Relaxed crystal structures

Mn3In2Cl8 (C2/m), relaxed in r2SCAN:
{"group": "C2/m", "cell": {"a": 15.74, "b": 7.498, "c": 6.481, "beta": 107.29}, "sites": [["Mn", "2a", 0, 0, 0], ["Mn", "4h", 0, 0.2575, 0.5], ["In", "4i", 0.2831, 0, 0.8446], ["Cl", "4i", 0.0923, 0, 0.3975], ["Cl", "4i", 0.3998, 0, 0.5589], ["Cl", "8j", 0.092, 0.2352, 0.89]]}
